Relaxed structures: amorphous SiO2/HfO2 with an oxide layer of 50% Ga and 50% Ho

Each slab has the added oxide between SiO2 below and HfO2 above. Learned potentials melted, quenched and relaxed it. DFT then relaxed only its middle, for up to 12 steps.

A slab (Ga4Hf24Ho4O108Si24), relaxed in r2SCAN:
164
Lattice="10.5 0 0 0 10.5 0 0 0 29" pbc="T T F"
O 2.121 7.28 5.243
O 0.8 4.905 5.259
O 3.674 9.359 5.548
O 0.813 2.128 5.605
O 10.127 7.461 5.614
O 4.831 1.484 5.653
O 3.021 3.514 5.72
Si 0.868 6.426 5.827
O 6.137 9.443 5.883
Si 1.425 3.586 6.008
O 0.05 10.174 6.017
Si 4.831 10.38 6.127
Si 3.241 7.932 6.215
Si 4.372 2.923 6.408
O 5.405 4.219 6.393
O 4.287 6.705 6.399
O 6.742 6.724 6.636
Si 9.913 8.779 6.568
Si 0.687 0.964 6.754
O 8.355 8.876 6.798
Si 6.857 8.357 6.88
Si 5.452 5.758 7.006
O 1.055 6.288 7.445
O 2.126 0.716 7.497
O 1.073 3.748 7.583
O 2.691 8.242 7.732
O 4.603 10.493 7.719
O 10.264 1.556 7.978
O 4.023 2.496 7.951
O 0.096 8.623 8.03
Si 3.498 0.993 8.349
Si 1.317 7.613 8.335
O 6.269 8.581 8.366
O 5.309 5.519 8.613
Si 0.381 2.865 8.737
O 9.722 3.816 9.4
O 3.421 0.712 9.907
O 1.55 7.389 9.917
Si 6.65 8.982 9.867
O 7.654 10.238 9.897
Si 4.675 5.111 10.026
O 3.065 5.248 10.001
O 1.179 2.324 10.068
O 5.128 3.586 10.364
O 7.406 7.722 10.536
O 5.312 9.445 10.68
O 7.367 2.169 10.786
Si 9.857 4.459 10.889
Si 2.019 6.147 10.871
O 9.69 0.817 11.023
Si 4.306 0.123 11.12
Si 8.075 0.721 11.106
O 0.706 5.257 11.06
O 8.655 5.491 11.17
O 5.192 6.089 11.192
Si 0.327 1.88 11.404
Si 5.976 2.703 11.397
Si 8.279 7.007 11.672
O 5.043 1.415 11.812
O 10.046 3.216 11.952
O 9.555 7.935 12.048
O 3.244 9.952 12.134
O 2.516 6.473 12.364
O 7.574 0.241 12.547
O 1.295 1.214 12.523
O 6.382 3.758 12.622
Ga 5.984 5.647 12.695
O 7.385 6.757 13.009
Si 2.025 10.379 13.099
O 1.049 9.119 13.377
Si 10.134 8.29 13.538
O 0.022 6.811 14.205
Ho 2.125 5.922 14.341
O 2.756 0.241 14.521
Ga 6.363 3.674 14.532
O 5.428 5.339 14.481
O 9.087 9.063 14.451
Ho 7.256 10.094 14.491
O 5.485 2.122 14.593
Ga 3.743 1.834 14.959
O 2.53 3.239 14.988
O 5.502 8.835 15.118
O 8.052 4.026 15.286
O 0.65 4.76 15.703
O 3.397 7.076 15.681
Hf 9.31 6.057 15.813
Hf 5.598 6.984 15.845
O 0.085 2.18 15.993
O 7.546 6.78 15.972
O 7.703 1.126 16.081
Ga 8.799 2.608 16.124
Si 1.302 3.315 16.074
Ho 3.535 9.316 16.241
O 4.059 1.025 16.551
O 10.185 7.489 16.777
O 1.863 2.942 17.577
O 5.08 7.967 17.622
O 5.208 5.296 17.82
O 9.53 5.253 17.813
O 2.233 8.015 17.976
O 2.299 0.121 18.124
Hf 7.388 0.988 18.117
O 8.752 2.618 18.11
O 2.132 5.432 18.122
O 5.68 10.376 18.13
O 9.122 10.36 18.079
Ho 0.366 1.276 18.236
Hf 0.539 6.686 18.298
Hf 3.766 6.625 18.426
Hf 4.127 1.282 18.481
O 5.974 2.448 18.518
Hf 2.032 3.975 19.541
Hf 5.527 4.183 19.452
Hf 9.228 4.158 19.472
O 7.427 8.06 19.549
O 3.724 2.894 19.603
Hf 5.692 9.007 19.621
Hf 2.13 9.274 19.632
O 0.352 2.858 19.722
O 0.267 8.078 19.681
Hf 9.053 9.184 19.683
O 3.914 8.004 19.93
O 7.375 4.852 19.971
O 0.436 0.039 20.093
O 3.923 0.036 20.092
O 7.421 0.141 20.069
O 0.354 5.38 20.051
O 3.869 5.358 20.078
O 2.134 4.146 21.71
O 5.631 4.147 21.712
O 9.133 4.142 21.715
O 2.133 9.394 21.726
O 5.632 9.395 21.727
O 9.132 9.391 21.725
O 2.134 1.42 21.914
O 5.636 1.42 21.916
O 9.134 1.414 21.919
O 2.133 6.672 21.911
O 5.639 6.672 21.916
O 9.136 6.67 21.912
Hf 0.385 0.305 22.21
Hf 3.884 0.307 22.21
Hf 7.383 0.305 22.212
Hf 0.384 5.557 22.196
Hf 3.884 5.56 22.196
Hf 7.386 5.558 22.2
Hf 2.135 2.896 23.296
Hf 5.635 2.896 23.297
Hf 9.135 2.891 23.298
Hf 2.135 8.139 23.306
Hf 5.636 8.141 23.307
Hf 9.136 8.138 23.306
O 0.385 1.748 23.728
O 3.885 1.749 23.727
O 7.385 1.746 23.732
O 0.387 4.186 23.667
O 3.881 4.188 23.667
O 7.38 4.184 23.669
O 0.384 6.992 23.727
O 3.884 6.993 23.726
O 7.39 6.991 23.73
O 0.385 9.433 23.682
O 3.883 9.433 23.682
O 7.38 9.432 23.683

A slab (Ga4Hf24Ho4O108Si24), relaxed in r2SCAN:
164
Lattice="10.5 0 0 0 10.5 0 0 0 29" pbc="T T F"
O 8.537 1.519 5.312
O 7.627 9.33 5.348
O 7.318 6.586 5.414
O 9.685 7.836 5.544
O 8.149 4.062 5.587
O 0.241 3.421 5.655
O 1.026 5.926 5.818
Si 7.677 0.293 6.043
Si 9.214 2.897 5.971
O 5.529 4.662 5.959
Si 8.112 7.9 5.979
Si 7.079 5.138 6.149
O 2.837 4.144 6.206
Si 0.442 7.311 6.397
O 6.146 0.677 6.476
Si 1.261 4.443 6.456
O 1.574 8.473 6.663
Si 4.309 4.074 6.885
O 4.557 2.524 7.197
O 8.451 0.153 7.461
O 9.367 2.627 7.569
O 7.882 7.853 7.6
O 7.405 5.312 7.74
Si 5.653 1.527 7.796
O 10.353 6.924 7.848
O 3.285 7.091 7.961
Si 2.449 8.462 8.046
O 0.984 4.418 8.076
Si 8.473 1.536 8.329
O 4.376 4.827 8.319
O 7.002 2.208 8.399
O 3.362 9.729 8.394
Si 7.291 6.694 8.589
O 5.745 7.101 8.737
Si 4.351 6.326 8.895
O 5.095 0.852 9.136
O 1.464 8.363 9.323
Si 0.159 7.439 9.381
Si 0.718 4.513 9.689
Si 4.006 10.32 9.703
O 9.163 1.218 9.758
O 9.888 3.688 10.111
O 7.868 6.668 10.072
O 0.449 6.053 10.153
O 9.606 8.415 10.197
O 4.778 9.055 10.351
O 4.209 6.123 10.531
O 2.875 0.387 10.653
O 1.912 3.943 10.664
Si 9.696 2.268 10.875
Si 8.296 7.933 10.999
O 7.112 8.968 11.483
O 0.606 1.929 11.632
Si 5.465 9.054 11.798
O 8.559 2.362 12.007
Si 1.749 3.042 12.037
Si 4.874 6.108 12.023
O 6.45 5.572 12.142
Ga 3.181 0.422 12.416
O 3.158 2.319 12.523
O 8.665 7.297 12.451
O 4.986 7.667 12.526
O 4.992 10.39 12.572
O 4.108 5.047 13.001
Si 7.731 6.034 13.063
O 1.241 3.909 13.329
O 8.734 4.847 13.252
O 9.007 0.214 13.465
Si 8.57 1.734 13.507
O 2.164 9.98 13.574
Ho 5.148 3.085 13.668
O 7.082 2.154 14.118
Ho 8.21 8.967 14.235
Ga 10.108 4.371 14.359
O 7.17 6.872 14.353
O 9.46 2.578 14.619
Ho 2.765 4.896 14.821
O 0.763 5.752 14.982
O 6.617 10.112 14.957
Si 2.482 9.697 15.11
O 6.219 4.355 15.25
O 3.775 2.873 15.263
O 4.07 9.294 15.319
O 4.208 6.337 15.52
Ga 7.723 3.263 15.591
O 1.825 8.353 15.804
Ga 0.362 7.223 15.937
O 9.361 8.265 15.896
O 8.951 4.67 15.956
Hf 6.126 6.229 15.977
Si 5.525 9.695 15.997
O 2.281 0.46 16.084
O 5.881 8.266 16.682
Hf 3.458 1.768 17.019
O 5.042 0.155 17.265
Ho 3.677 7.861 17.269
O 7.613 2.615 17.351
O 2.31 3.398 17.487
O 2.441 6.136 17.64
O 7.719 6.528 17.579
O 10.345 6.606 17.688
O 7.763 10.062 17.725
O 4.888 3.061 17.831
O 5.111 6.142 17.845
O 10.118 2.987 17.909
O 10.291 10.061 17.863
Hf 9.081 4.831 17.962
Hf 8.965 8.386 18.027
Hf 8.985 1.216 18.171
Hf 3.717 4.687 18.343
O 2.29 1.208 18.802
O 2.26 8.401 18.922
Hf 6.348 2.888 19.228
Hf 1.145 2.992 19.22
Hf 6.253 10.026 19.207
O 7.555 4.633 19.252
Hf 1.221 6.545 19.268
Hf 6.464 6.552 19.298
Hf 1.189 10.049 19.287
O 7.588 8.264 19.499
O 7.642 1.286 19.592
O 10.345 4.875 19.638
O 5.077 8.295 19.576
O 10.315 8.215 19.715
O 5.136 1.195 19.753
O 10.378 1.277 19.776
O 2.336 4.705 19.761
O 5.115 4.695 19.826
O 1.002 2.995 21.389
O 6.249 2.999 21.368
O 1 6.499 21.392
O 6.247 6.504 21.371
O 1.002 10.001 21.39
O 6.247 10.01 21.367
O 3.72 3.002 21.572
O 8.975 2.996 21.576
O 3.718 6.503 21.569
O 8.975 6.5 21.579
O 3.718 10.003 21.57
O 8.974 9.999 21.574
Hf 4.835 8.254 21.85
Hf 10.092 1.248 21.871
Hf 4.837 1.253 21.851
Hf 10.089 4.748 21.874
Hf 4.836 4.753 21.852
Hf 10.091 8.251 21.873
Hf 2.256 2.999 22.971
Hf 7.497 2.998 22.957
Hf 2.257 6.5 22.971
Hf 7.498 6.501 22.958
Hf 2.257 10.001 22.972
Hf 7.498 10.001 22.956
O 0.961 1.252 23.348
O 6.205 1.257 23.328
O 0.96 4.75 23.348
O 6.204 4.755 23.325
O 0.961 8.252 23.348
O 6.205 8.26 23.321
O 3.406 1.249 23.388
O 8.647 1.247 23.39
O 8.644 4.748 23.389
O 3.404 4.752 23.386
O 3.405 8.251 23.387
O 8.645 8.251 23.391

A slab (Ga4Hf24Ho4O108Si24), relaxed in r2SCAN:
164
Lattice="10.5 0 0 0 10.5 0 0 0 29" pbc="T T F"
O 0.289 7.352 5.33
O 8.168 8.371 5.329
O 7.539 0.433 5.489
O 8.546 5.795 5.538
O 2.95 8.216 5.535
O 5.524 9.154 5.46
O 7.878 3.098 5.864
Si 9.219 7.242 5.863
Si 7.068 9.426 5.93
O 3.415 0.221 6.191
O 10.325 4.081 6.235
Si 4.06 9.236 6.19
O 9.895 1.526 6.257
Si 1.636 7.568 6.256
Si 8.265 1.59 6.366
O 1.94 2.366 6.384
Si 8.732 4.411 6.357
Si 0.412 2.685 6.8
O 2.099 6.208 7.029
Si 2.875 1.327 7.234
O 1.203 8.597 7.446
O 9.375 7.399 7.481
O 7.112 9.356 7.562
O 4.313 8.902 7.741
O 7.849 1.303 7.944
O 4.19 2.051 7.88
O 8.316 4.594 7.901
Si 10.303 8.498 8.244
O 9.588 9.929 8.194
O 1.874 0.763 8.424
O 0.317 2.795 8.429
O 5.764 4.244 8.43
O 3.12 4.274 8.454
Si 2.657 5.803 8.504
Si 8.041 10.284 8.53
Si 4.426 3.384 8.783
Si 7.23 4.686 9.049
O 3.954 6.67 8.96
Si 4.229 8.249 9.229
Si 1.077 1.825 9.439
O 7.47 6.274 9.515
O 9.931 7.837 9.744
O 1.565 5.613 9.77
O 7.52 10.219 10.01
O 5.569 8.53 10.096
O 7.638 3.694 10.194
O 3.027 8.723 10.232
O 4.636 2.89 10.335
O 0.089 0.974 10.381
Si 8.672 6.957 10.4
O 1.789 2.891 10.463
Si 1.804 4.478 10.953
Si 6.761 9.169 10.967
O 7.855 8.038 11.382
O 3.305 4.729 11.502
O 9.11 5.947 11.565
Si 4.483 3.65 11.749
Si 10.141 1.169 11.915
Si 3.121 8.647 11.873
O 8.848 0.29 12.171
Ho 7.796 3.962 12.191
O 5.676 4.681 12.23
O 9.785 2.702 12.348
O 0.948 4.572 12.321
O 4.068 7.442 12.346
O 6.414 9.956 12.331
O 6.827 2.098 12.433
O 3.572 10.128 12.386
O 1.599 8.507 12.52
O 0.859 0.571 12.831
Si 7.403 0.687 12.829
O 4.095 2.656 13.014
Ga 5.153 6.247 13.141
Si 10.486 3.839 13.412
Si 0.936 9.578 13.54
Ho 8.877 6.972 13.558
O 9.234 4.774 13.835
Hf 3.386 0.867 13.863
O 6.685 6.863 13.947
O 10.058 9.044 14.157
O 7.672 0.634 14.414
O 4.213 5.195 14.496
O 0.498 2.914 14.605
O 1.179 6.098 14.693
O 1.997 10.058 14.718
Ga 4.343 3.418 14.889
O 4.637 10.497 15.113
Ga 2.89 6.223 15.25
O 3.807 7.793 15.274
O 2.885 2.371 15.388
O 5.807 2.626 15.513
Hf 6.318 0.77 15.823
O 9.2 7.205 15.774
Ho 5.969 7.696 15.964
Hf 9.445 9.226 16.244
O 7.45 9.345 16.222
Hf 1.018 2.309 16.456
Hf 0.356 6.263 16.501
Hf 2.876 9.205 16.474
O 10.11 0.727 16.721
O 1.113 8.277 16.672
O 0.254 4.213 16.948
O 2.508 5.816 17.093
O 6.032 5.992 17.114
O 2.461 0.504 17.341
O 4.603 8.832 17.524
O 6.269 0.682 17.84
O 9.867 6.484 18.312
O 9.496 9.183 18.308
O 0.716 2.27 18.567
O 3.22 3.03 18.593
O 8.559 2.417 18.814
Hf 2.771 4.895 18.842
Ga 5.763 9.53 18.773
Hf 9.787 0.722 18.894
O 6.193 3.719 18.868
Ho 9.793 4.225 18.953
Hf 6.198 5.703 18.974
O 6.936 8.016 18.991
Hf 2.641 1.227 19.193
Hf 6.696 1.924 19.347
Hf 8.892 7.645 19.495
O 4.524 0.242 19.714
O 4.361 5.617 19.736
O 1.008 0.11 19.808
O 7.951 0.2 19.836
O 1.087 5.067 19.792
O 8.082 5.606 19.78
O 2.727 1.536 21.414
O 6.223 1.533 21.413
O 9.726 1.53 21.412
O 2.719 6.784 21.408
O 6.226 6.781 21.41
O 9.728 6.781 21.41
O 2.725 4.258 21.604
O 6.226 4.256 21.604
O 9.726 4.253 21.599
O 2.726 9.509 21.605
O 6.226 9.506 21.602
O 9.726 9.505 21.601
Hf 0.977 0.126 21.895
Hf 4.476 0.126 21.896
Hf 7.976 0.123 21.895
Hf 0.975 5.375 21.892
Hf 4.475 5.373 21.892
Hf 7.977 5.372 21.893
Hf 2.725 2.79 22.997
Hf 6.225 2.788 22.995
Hf 9.726 2.789 22.994
Hf 2.724 8.038 22.993
Hf 6.225 8.038 22.992
Hf 9.726 8.037 22.993
O 0.976 1.498 23.368
O 4.476 1.499 23.369
O 7.975 1.497 23.364
O 0.973 3.94 23.422
O 4.475 3.94 23.422
O 7.977 3.939 23.422
O 0.975 6.747 23.366
O 4.471 6.748 23.36
O 7.977 6.747 23.362
O 0.974 9.189 23.422
O 4.476 9.188 23.422
O 7.975 9.188 23.421

A slab (Ga4Hf24Ho4O108Si24), relaxed in r2SCAN:
164
Lattice="10.5 0 0 0 10.5 0 0 0 29" pbc="T T F"
O 8.62 4.161 5.341
O 5.714 4.137 5.533
O 0.747 5.16 5.499
O 2.702 7.331 5.626
O 5.277 7.773 5.813
O 3.892 2.138 5.961
Si 7.195 4.681 6.011
O 7.341 6.293 5.95
O 3.81 9.864 6.138
Si 10.064 4.243 6.161
O 3.202 4.806 6.249
Si 2.022 5.938 6.216
Si 4.367 3.67 6.384
Si 3.845 8.242 6.381
O 0.061 2.708 6.51
O 7.486 8.92 6.599
Si 6.628 7.547 6.667
O 9.301 0.423 6.779
Si 3.911 0.792 6.919
Si 8.727 9.537 7.43
O 7.202 4.192 7.549
O 9.757 8.275 7.512
Si 9.943 1.676 7.634
O 9.688 4.899 7.612
O 1.394 6.51 7.598
O 2.667 0.768 7.93
O 5.21 1.019 7.915
O 4.679 3.568 7.973
O 3.847 7.892 7.985
O 6.277 7.185 8.234
Si 0.535 7.675 8.319
Si 8.517 4.153 8.469
O 8.979 2.593 8.586
O 1.433 8.998 8.563
O 0.371 0.977 8.765
Si 5.148 2.332 8.902
O 8.257 10.079 8.881
Si 1.675 0.043 8.967
Si 4.896 7.31 9.091
O 6.524 2.392 9.722
O 0.086 7.195 9.798
O 8.428 4.733 9.965
O 4.712 5.99 9.986
O 3.999 2.285 10.06
O 4.714 8.591 10.183
Si 8.204 9.711 10.434
O 2.508 10.368 10.363
O 7.676 8.268 10.806
O 2.348 7.816 11.031
Si 3.311 9.096 11.01
O 7.095 0.232 11.195
Si 6.817 1.847 11.232
Si 0.893 7.109 11.211
O 9.602 10.062 11.152
Si 8.025 4.406 11.516
Si 4.072 2.64 11.643
Si 5.011 5.53 11.552
O 1.173 5.607 11.618
O 6.524 4.96 11.684
O 8.008 2.771 11.758
O 4.048 4.249 11.877
Ho 6.09 8.644 12.14
O 5.499 2.024 12.165
O 0.431 2.651 12.222
O 2.928 1.844 12.434
O 0.113 7.968 12.39
O 3.98 9.42 12.438
O 4.922 6.797 12.534
O 9.034 4.983 12.627
Si 10.167 9.513 12.563
Ga 0.3 4.431 12.65
Si 1.39 1.542 12.837
O 0.986 10.446 12.752
O 9.042 9.688 13.764
O 0.999 4.687 14.346
O 6.225 8.691 14.278
Ho 4.027 8.276 14.42
O 1.342 1.582 14.474
O 3.544 6.145 14.928
O 7.064 5.786 15.045
O 3.821 3.49 15.1
O 2.016 8.38 15.184
O 3.778 10.429 15.278
Ga 8.793 5.265 15.407
Si 8.902 9.793 15.415
O 9.292 3.496 15.499
Hf 1.649 6.341 15.517
O 10.09 6.608 15.545
O 6.25 2.943 15.627
Hf 5.101 4.925 15.588
Ga 6.815 7.591 15.572
Hf 4.447 1.766 15.846
Hf 0.968 3.112 15.76
Hf 1.732 10.412 15.781
O 8.099 0.569 16.048
O 10.382 9.669 15.971
Ga 7.911 2.435 16.267
O 8.264 8.479 16.269
O 5.28 7.191 16.472
O 2.553 1.88 16.684
O 1.608 4.727 16.841
O 0.164 1.749 16.962
O 8.639 5.578 17.364
O 4.963 4.856 17.53
O 1.389 7.142 17.649
Hf 9.846 7.224 17.561
O 5.031 1.422 17.702
O 1.768 10.166 17.73
O 7.875 2.851 18.088
Hf 5.171 6.907 18.533
O 6.239 8.662 18.513
Hf 1.47 1.746 18.585
Ho 8.616 10.417 18.702
O 10.07 8.726 18.808
O 0.156 3.51 18.922
Hf 1.66 5.017 18.854
O 3.682 8.507 18.892
Hf 5.022 10.196 18.928
O 2.807 3.321 18.976
Ho 4.929 3.327 19.036
Hf 8.811 4.342 18.95
Hf 1.712 8.852 19.099
O 10.276 5.993 19.34
O 6.699 5.86 19.41
O 3.361 5.991 19.416
O 3.199 0.681 19.496
O 6.741 0.668 19.49
O 10.395 0.79 19.484
O 1.543 4.652 21.035
O 5.042 4.657 21.032
O 8.55 4.652 21.034
O 1.547 9.901 21.042
O 5.045 9.906 21.04
O 8.555 9.901 21.043
O 1.542 1.929 21.238
O 5.044 1.931 21.232
O 8.547 1.928 21.236
O 1.545 7.18 21.235
O 5.046 7.184 21.227
O 8.547 7.18 21.232
Hf 3.293 0.818 21.525
Hf 6.794 0.819 21.524
Hf 10.296 0.815 21.529
Hf 3.296 6.069 21.516
Hf 6.795 6.07 21.515
Hf 10.296 6.067 21.52
Hf 1.543 3.407 22.622
Hf 5.043 3.407 22.616
Hf 8.544 3.404 22.62
Hf 1.546 8.652 22.627
Hf 5.048 8.654 22.622
Hf 8.549 8.651 22.626
O 3.294 2.261 23.047
O 6.792 2.261 23.045
O 3.293 4.702 22.991
O 6.792 4.701 22.986
O 10.294 4.7 22.996
O 3.299 7.507 23.044
O 6.796 7.507 23.043
O 10.295 7.505 23.048
O 3.294 9.95 22.998
O 6.797 9.949 22.996
O 10.299 9.948 23.005
O 10.293 2.259 23.05

A slab (Ga4Hf24Ho4O108Si24), relaxed in r2SCAN:
164
Lattice="10.5 0 0 0 10.5 0 0 0 29" pbc="T T F"
O 6.755 5.609 5.344
O 3.919 6.022 5.334
O 9.316 6.219 5.351
O 10.026 8.776 5.35
O 8.464 3.611 5.518
O 1.366 6.71 5.516
O 8.96 0.891 5.733
Si 8.218 5.173 5.917
Si 10.4 7.28 5.918
O 2.693 2.35 6.031
Si 5.292 5.45 6.017
O 5.055 3.831 6.085
O 0.951 0.298 6.198
Si 9.948 10.167 6.201
Si 8.991 2.382 6.437
Si 2.692 6.386 6.368
O 4.995 1.237 6.725
Si 4.161 2.634 6.702
O 0.071 2.704 6.71
Si 1.38 1.749 6.796
O 3.12 7.67 7.262
O 5.299 9.043 7.336
O 5.401 6.365 7.384
O 2.547 5.173 7.461
O 8.339 5.241 7.536
O 10.437 7.407 7.549
O 9.418 9.768 7.699
O 8.08 2.36 7.791
Si 5.199 0.071 7.851
Si 4.609 7.704 7.919
O 3.86 3.095 8.225
O 1.715 1.569 8.36
Si 9.597 8.398 8.549
O 6.625 0.3 8.559
O 3.906 0.121 8.83
Si 3.162 4.442 8.789
O 8.208 7.57 8.818
Si 7.376 1.643 9.032
Si 8.342 5.941 8.977
Si 2.788 1.071 9.55
O 6.338 2.803 9.49
O 4.529 4.982 9.509
O 4.563 7.766 9.52
O 7.081 5.329 9.825
O 2.003 4.468 9.901
O 10.361 8.703 9.905
O 9.615 5.67 9.954
O 8.386 1.029 10.109
Si 5.899 4.257 10.067
O 1.954 0.104 10.545
O 3.518 2.101 10.671
Si 4.211 7.571 11.087
O 2.927 6.581 11.226
Si 2.163 5.179 11.37
Si 10.248 8.8 11.508
O 5.441 3.844 11.578
Si 9.728 5.893 11.555
Si 8.26 0.591 11.67
O 3.773 9.04 11.724
Si 4.08 3.011 11.928
Si 2.348 9.81 11.909
O 0.701 5.423 12.002
O 5.431 7.149 12.017
O 9.459 7.453 12.006
O 9.59 10.173 12.01
O 1.218 8.672 12.129
O 7.049 10.123 12.095
O 8.344 2.067 12.303
O 2.942 4.126 12.32
O 8.627 5.055 12.392
O 2.304 0.258 13.193
Ho 6.228 8.623 13.29
O 4.418 2.31 13.357
Si 8.094 5.364 13.894
Ga 8.126 2.553 13.969
O 7.505 6.843 14.127
Ga 3.588 0.87 14.252
O 7.189 4.095 14.348
O 4.934 10.115 14.489
O 7.934 0.848 14.666
O 9.92 2.58 14.834
O 9.44 5.422 14.886
O 10.402 9.354 15.31
Ga 0.233 4.146 15.406
Ho 9.226 7.604 15.445
Ga 6.331 0.253 15.502
Ho 4.435 3.481 15.47
O 1.753 5.12 15.528
Hf 9.715 0.627 15.614
O 2.871 1.991 15.564
O 7.272 9.036 15.665
O 5.972 2.055 15.911
O 8.468 0.632 17.217
O 0.381 7.158 17.232
O 0.506 0.596 17.269
O 0.475 3.668 17.289
O 3.143 3.811 17.349
O 3.054 7.204 17.299
O 3.107 0.258 17.415
O 8.241 3.826 17.449
O 5.7 4.051 17.384
O 8.314 7.137 17.352
O 5.921 0.095 17.478
Hf 1.887 5.584 17.521
O 5.82 7.181 17.531
Ho 1.813 9.01 17.497
Hf 2.083 2.008 17.599
Hf 7.051 2.179 17.713
Hf 7.019 8.845 17.719
Hf 7.105 5.52 17.92
Hf 4.436 0.184 18.945
Hf 9.769 7.274 18.942
O 8.612 9.096 18.939
Hf 9.749 0.398 18.954
Hf 4.421 3.834 19.007
Hf 9.738 3.768 18.954
Hf 4.356 7.273 18.96
O 3.379 2.034 19.162
O 8.59 2.056 19.247
O 3.297 5.524 19.182
O 3.322 8.987 19.176
O 5.88 2.108 19.332
O 0.621 5.524 19.294
O 8.59 5.545 19.291
O 0.571 9.04 19.322
O 0.666 2.057 19.37
O 5.84 8.988 19.43
O 5.859 5.491 19.484
O 4.726 0.284 21.07
O 9.977 0.289 21.067
O 4.73 3.784 21.07
O 9.98 3.79 21.069
O 4.732 7.29 21.073
O 9.983 7.282 21.071
O 2.001 0.283 21.263
O 7.251 0.285 21.267
O 2.005 3.784 21.265
O 7.255 3.785 21.264
O 2.01 7.284 21.264
O 7.257 7.283 21.266
Hf 0.887 2.034 21.551
Hf 6.137 2.035 21.554
Hf 0.889 5.535 21.554
Hf 6.141 5.534 21.555
Hf 0.89 9.032 21.55
Hf 6.138 9.033 21.555
Hf 3.472 0.283 22.652
Hf 8.722 0.285 22.652
Hf 3.473 3.782 22.654
Hf 8.724 3.785 22.654
Hf 3.476 7.283 22.655
Hf 8.726 7.283 22.654
O 4.764 2.034 23.022
O 10.014 2.037 23.02
O 4.767 5.532 23.023
O 10.018 5.534 23.026
O 4.767 9.035 23.028
O 10.016 9.036 23.018
O 2.323 2.032 23.08
O 7.574 2.036 23.081
O 2.326 5.534 23.084
O 7.577 5.534 23.083
O 2.325 9.032 23.079
O 7.576 9.033 23.081

A slab (Ga4Hf24Ho4O108Si24), relaxed in r2SCAN:
164
Lattice="10.5 0 0 0 10.5 0 0 0 29" pbc="T T F"
O 10.09 9.16 5.402
O 9.346 1.275 5.486
O 10.116 6.56 5.471
O 9.196 4.045 5.617
O 2.081 8.043 5.711
Si 0.441 7.893 5.983
O 7.469 5.895 6.152
Si 9.2 10.285 6.177
Si 9.087 5.543 6.262
O 4.703 9.292 6.301
O 7.614 9.796 6.274
Si 9.341 2.633 6.406
O 5.853 1.203 6.468
O 4.55 5.86 6.458
Si 3.198 8.731 6.783
Si 6.062 10.117 6.813
O 5.995 3.833 6.929
Si 6.083 5.442 6.925
O 0.166 2.857 7.309
Si 6.465 2.39 7.411
O 8.076 2.392 7.386
O 2.293 9.936 7.377
O 0.282 7.858 7.624
O 10.027 10.475 7.583
O 1.754 5.787 7.726
Si 3.392 6.002 7.659
O 9.614 5.577 7.839
O 3.493 7.612 7.936
Si 1.002 10.329 8.277
O 6.267 6.156 8.368
Si 0.398 6.431 8.435
O 6.15 9.936 8.429
O 3.85 4.76 8.629
O 1.461 1.271 8.858
O 6.029 2.026 8.928
Si 0.568 2.601 8.851
O 1.577 3.705 9.503
Si 6.263 0.56 9.565
O 0.938 9.454 9.649
O 9.682 2.876 9.663
Si 3.117 4.013 9.923
Si 6.735 6.02 9.921
O 7.815 0.44 9.994
O 0.467 6.364 10.034
O 7.603 4.61 10.187
O 7.533 7.433 10.247
O 3.789 2.602 10.33
O 5.14 0.362 10.695
Si 8.765 3.593 10.781
O 5.512 5.983 10.951
Si 1.089 10.163 11.114
O 2.489 0.465 11.215
O 10.283 0.655 11.248
Si 3.882 1.265 11.233
O 3.2 4.958 11.226
Si 8.681 0.68 11.326
Si 10.397 6.104 11.533
O 8.301 2.278 11.703
O 9.643 4.662 11.678
Si 8.025 8.029 11.693
O 3.444 7.497 11.844
Si 4.196 6.075 11.915
O 9.479 7.362 11.863
O 8.223 9.706 12.086
O 0.978 9.12 12.295
O 4.221 1.55 12.774
O 1.007 6.14 12.768
O 7.123 7.55 12.911
Ga 2.139 7.96 12.983
O 4.584 5.809 13.451
O 5.744 3.538 13.684
Si 5.243 2.036 13.927
O 0.899 3.749 14.127
Ho 7.169 5.316 14.095
O 6.444 0.935 14.152
Si 0.723 5.339 14.282
Ho 7.679 9.21 14.427
O 9.478 0.981 14.722
O 9.713 5.728 14.723
O 2.244 8.595 14.679
O 9.648 8.739 15.02
Ga 0.018 2.483 15.115
O 8.055 3.321 15.118
Ho 4.083 4.527 15.135
O 1.997 5.911 15.14
O 4.258 2.2 15.265
O 1.458 1.306 15.427
Ga 7.78 1.485 15.364
O 7.361 7.313 15.385
Hf 0.581 9.914 15.729
O 5.988 5.182 15.8
Hf 2.699 7.598 16.377
O 7.447 10.456 16.425
Ho 9.502 7.048 16.482
Hf 2.996 1.457 16.751
O 10.073 3.247 16.799
Hf 6.034 6.921 16.829
Ga 8.273 3.768 16.89
O 3.947 5.99 16.87
O 4.647 8.44 16.874
O 2.61 9.985 16.928
O 0.889 8.058 17.014
O 10.117 10.464 17.32
O 8.036 5.501 17.376
O 7.114 2.51 17.595
O 4.112 3.517 17.639
O 0.558 5.563 17.701
O 7.685 8.005 17.834
O 4.465 0.861 18.082
O 1.747 2.062 18.195
Hf 7.754 9.871 18.35
Hf 5.482 2.537 18.608
Hf 0.427 3.621 18.62
Hf 4.005 9.434 18.627
O 2.932 7.36 18.746
O 5.836 6.562 18.815
Hf 4.082 5.435 18.861
Hf 0.463 0.503 19.064
Hf 7.998 6.278 19.248
Hf 0.992 6.686 19.206
O 9.641 7.329 19.189
O 9.893 2.11 19.288
O 5.963 9.671 19.364
O 2.184 4.766 19.526
O 5.668 4.226 19.611
O 9.314 4.69 19.585
O 2.262 9.884 19.576
O 9.293 9.895 19.612
O 0.593 0.607 21.21
O 4.104 0.602 21.214
O 7.604 0.607 21.212
O 0.588 5.855 21.207
O 4.104 5.852 21.209
O 7.592 5.857 21.21
O 0.593 3.331 21.401
O 4.096 3.326 21.398
O 7.594 3.33 21.403
O 0.599 8.582 21.396
O 4.101 8.579 21.402
O 7.6 8.58 21.407
Hf 2.345 4.445 21.688
Hf 5.845 4.449 21.693
Hf 9.342 4.45 21.691
Hf 2.349 9.698 21.693
Hf 5.852 9.697 21.696
Hf 9.349 9.702 21.694
Hf 0.594 1.865 22.792
Hf 4.097 1.864 22.793
Hf 7.596 1.864 22.793
Hf 0.596 7.115 22.787
Hf 4.098 7.111 22.79
Hf 7.598 7.112 22.794
O 2.346 0.573 23.161
O 5.853 0.574 23.165
O 9.349 0.574 23.167
O 2.345 3.014 23.218
O 5.842 3.015 23.222
O 9.344 3.016 23.22
O 2.346 5.822 23.152
O 5.847 5.822 23.166
O 9.343 5.823 23.163
O 2.346 8.262 23.218
O 5.846 8.264 23.224
O 9.352 8.265 23.22
